Relaxed crystal structures

Zr5Ni4P4 (I4/m), relaxed in r2SCAN:
{"group": "I4/m", "cell": {"a": 10.304, "c": 3.625}, "sites": [["Zr", "2a", 0, 0, 0], ["Zr", "8h", 0.2972, 0.3701, 0], ["Ni", "8h", 0.1068, 0.579, 0], ["P", "8h", 0.0554, 0.2626, 0]]}

Zr4CoNi (I422), relaxed in PBEsol:
{"group": "I422", "cell": {"a": 6.342, "c": 5.252}, "sites": [["Co", "2a", 0, 0, 0], ["Ni", "2b", 0, 0, 0.5], ["Zr", "8j", 0.1659, 0.6659, 0.25]]}

Zr2V3Ni (R-3m), relaxed in r2SCAN:
{"group": "R-3m", "cell": {"a": 5.067, "c": 12.918}, "sites": [["Ni", "3a", 0, 0, 0], ["V", "9d", 0.5, 0, 0.5], ["Zr", "6c", 0, 0, 0.3734]]}

Zr4Nb4Ni (I4/mmm), relaxed in r2SCAN:
{"group": "I4/mmm", "cell": {"a": 10.155, "c": 3.342}, "sites": [["Ni", "2a", 0, 0, 0], ["Zr", "8h", 0.3411, 0.3411, 0], ["Nb", "8i", 0.3429, 0, 0]]}

Zr4Nb4Ni (Cmcm), relaxed in r2SCAN:
{"group": "Cmcm", "cell": {"a": 14.043, "b": 3.368, "c": 14.612}, "sites": [["Zr", "8f", 0, 0.2486, 0.0907], ["Zr", "8g", 0.1588, 0.2218, 0.25], ["Nb", "16h", 0.1749, 0.2635, 0.5823], ["Ni", "4c", 0, 0.7336, 0.25]]}

Zr3NbNi2 (Fd-3m), relaxed in r2SCAN:
{"group": "Fd-3m", "origin": 2, "cell": {"a": 11.965}, "sites": [["Zr", "48f", 0.3185, 0.125, 0.125], ["Nb", "16d", 0.5, 0.5, 0.5], ["Ni", "32e", 0.2971, 0.2971, 0.2971]]}

Zr3TiNi2 (Fd-3m), relaxed in r2SCAN:
{"group": "Fd-3m", "origin": 2, "cell": {"a": 11.877}, "sites": [["Zr", "48f", 0.319, 0.125, 0.125], ["Ti", "16d", 0.5, 0.5, 0.5], ["Ni", "32e", 0.2956, 0.2956, 0.2956]]}

Zr3TaNi2 (Fd-3m), relaxed in r2SCAN:
{"group": "Fd-3m", "origin": 2, "cell": {"a": 11.964}, "sites": [["Zr", "48f", 0.3188, 0.125, 0.125], ["Ta", "16d", 0.5, 0.5, 0.5], ["Ni", "32e", 0.2977, 0.2977, 0.2977]]}

Zr2Ni (Fd-3m), relaxed in r2SCAN:
{"group": "Fd-3m", "origin": 2, "cell": {"a": 12.185}, "sites": [["Zr", "48f", 0.3131, 0.125, 0.125], ["Zr", "16d", 0.5, 0.5, 0.5], ["Ni", "32e", 0.2803, 0.2803, 0.2803]]}

Zr7TiNi4 (Imma), relaxed in PBEsol:
{"group": "Imma", "cell": {"a": 8.412, "b": 8.417, "c": 11.841}, "sites": [["Ti", "4b", 0, 0, 0.5], ["Zr", "4d", 0.25, 0.25, 0.75], ["Zr", "4e", 0, 0.25, 0.3174], ["Zr", "4e", 0, 0.25, 0.9358], ["Zr", "16j", 0.192, 0.4397, 0.1227], ["Ni", "8h", 0, 0.569, 0.2949], ["Ni", "8i", 0.1539, 0.25, 0.5387]]}

Zr7TiNi4 (Imma), relaxed in r2SCAN:
{"group": "Imma", "cell": {"a": 8.471, "b": 8.549, "c": 11.968}, "sites": [["Ti", "4b", 0, 0, 0.5], ["Zr", "4d", 0.25, 0.25, 0.75], ["Zr", "4e", 0, 0.25, 0.3173], ["Zr", "4e", 0, 0.25, 0.9352], ["Zr", "16j", 0.192, 0.4396, 0.1227], ["Ni", "8h", 0, 0.5633, 0.2931], ["Ni", "8i", 0.1567, 0.25, 0.5365]]}

Zr4Nb4Ni (I4/mmm), relaxed in r2SCAN:
{"group": "I4/mmm", "cell": {"a": 3.318, "c": 31.44}, "sites": [["Ni", "2a", 0, 0, 0], ["Zr", "4e", 0, 0, 0.4508], ["Zr", "4e", 0, 0, 0.1147], ["Nb", "4e", 0, 0, 0.3262], ["Nb", "4e", 0, 0, 0.2232]]}

Zr4Nb4Ni (Cmc21), relaxed in r2SCAN:
{"group": "Cmc2_1", "cell": {"a": 3.339, "b": 10.864, "c": 19.339}, "sites": [["Ni", "4a", 0, 0.4793, 0.25], ["Zr", "4a", 0, 0.1702, 0.265], ["Zr", "4a", 0, 0.8682, 0.1667], ["Zr", "4a", 0, 0.5921, 0.1139], ["Nb", "4a", 0, 0.295, 0.0476], ["Nb", "4a", 0, -0.0074, 0.9975], ["Nb", "4a", 0, 0.6966, 0.9528], ["Nb", "4a", 0, 0.3947, 0.8948], ["Zr", "4a", 0, 0.1096, 0.8402]]}

Zr4Nb4Ni (C2/m), relaxed in r2SCAN:
{"group": "C2/m", "cell": {"a": 10.734, "b": 3.309, "c": 19.717, "beta": 88.73}, "sites": [["Zr", "4i", 0.1318, 0, 0.0239], ["Zr", "4i", 0.4166, 0, 0.1173], ["Ni", "4i", 0.7227, 0, 0.1134], ["Zr", "4i", 0.1282, 0, 0.2027], ["Zr", "4i", 0.8495, 0, 0.2572], ["Nb", "4i", 0.5504, 0, 0.3233], ["Nb", "4i", 0.2429, 0, 0.3712], ["Nb", "4i", 0.9437, 0, 0.4205], ["Nb", "4i", 0.6471, 0, 0.474]]}
